Relaxed point defects in Mg17GaAl11 (Cm)

Each is one defect in a periodic cell, named by the atoms that it adds and removes. Nearby atoms may have rearranged, and its site needn't be the most stable one. Unless it was free, the lattice is the bulk crystal's, which may come from another functional.

One interstitial Co atom (Al33CoGa3Mg51), relaxed in r2SCAN with the lattice free:
88
Lattice="-0.049 -7.4426 -7.379 0.0419 7.4423 -7.3785 15.5868 -22.2315 -0.0084" pbc="T T T"
Mg 12.343 -17.76 -14.56
Al 4.212 -4.929 -13.639
Mg 13.789 -22.245 -12.233
Al 11.54 -16.1 -12.235
Mg 8.711 -14.618 -12.227
Mg 6.79 -12.143 -12.22
Al 6.262 -8.889 -12.226
Al 1.112 -1.395 -12.223
Al 14.733 -24.973 -10.865
Al 14.741 -19.547 -10.863
Al 9.603 -17.423 -10.852
Al 9.567 -12.044 -10.842
Al 4.222 -4.928 -10.795
Mg 3.036 -0.067 -10.155
Mg 13.414 -14.813 -10.107
Mg 8.206 -7.356 -10.143
Mg 12.34 -17.757 -9.894
Mg 1.926 -3.036 -9.896
Mg 7.12 -10.347 -9.801
Mg 10.439 -14.732 -9.665
Mg 0.018 -0.027 -9.707
Mg 5.178 -7.581 -9.629
Al 12.846 -23.607 -9.546
Al 12.831 -20.873 -9.53
Al 7.694 -16.083 -9.502
Al 7.666 -13.355 -9.463
Al 2.387 -6.189 -9.465
Mg 5.021 -2.389 -9.495
Mg 10.041 -19.842 -9.336
Mg 15.323 -17.183 -9.269
Mg 10.148 -9.668 -9.294
Mg 4.839 -12.517 -9.231
Mg 15.281 -24.615 -7.808
Mg 15.281 -19.927 -7.789
Mg 10.109 -17.1 -7.78
Mg 4.896 -5.092 -7.821
Mg 10.091 -12.412 -7.736
Al 7.738 -8.634 -7.567
Al 7.715 -5.911 -7.597
Al 2.471 -1.461 -7.565
Al 2.424 1.247 -7.584
Al 12.897 -16.169 -7.529
Al 12.877 -13.435 -7.546
Mg 4.986 -9.823 -7.545
Mg 5.23 -0.132 -7.456
Mg 10.401 -22.175 -7.438
Mg -0.015 -7.472 -7.38
Mg 7.178 -2.906 -7.258
Mg 12.307 -19.274 -7.184
Mg 1.903 -4.534 -7.163
Mg 1.981 4.404 -7.159
Mg 13.386 -22.253 -6.958
Mg 7.071 -11.834 -7.032
Mg 8.182 -14.799 -6.911
Mg 3.012 -7.509 -6.888
Al 14.695 -26.99 -6.214
Al 9.525 -19.481 -6.226
Al 14.781 -17.533 -6.207
Ga 10.935 -14.79 -6.188
Al 9.647 -9.984 -6.224
Ga 5.795 -7.267 -6.189
Al 4.361 -2.774 -6.223
Ga 0.519 -0.081 -6.179
Al 11.462 -20.864 -4.853
Mg 7.069 -9.533 -4.853
Mg 14.226 -24.401 -4.843
Mg 14.216 -20.104 -4.84
Mg 12.028 -17.352 -4.847
Mg 9.009 -16.954 -4.835
Al 6.208 -13.733 -4.849
Mg 8.918 -12.537 -4.836
Mg 12.002 -12.238 -4.849
Co 5.715 -11.514 -4.844
Mg 3.865 -9.721 -4.828
Al 1.053 -6.142 -4.846
Mg 3.848 -5.312 -4.833
Mg 1.624 -2.63 -4.838
Mg 3.417 -0.13 -4.843
Mg 1.593 2.445 -4.839
Al 10.942 -14.785 -3.545
Al 5.801 -7.278 -3.506
Al 4.362 -2.771 -3.459
Al 0.538 -0.079 -3.526
Mg 7.064 -11.833 -2.65
Mg 12.299 -19.28 -2.509
Mg 1.896 -4.541 -2.512
Al 2.475 -1.458 -2.11
Mg 15.283 -19.92 -1.911
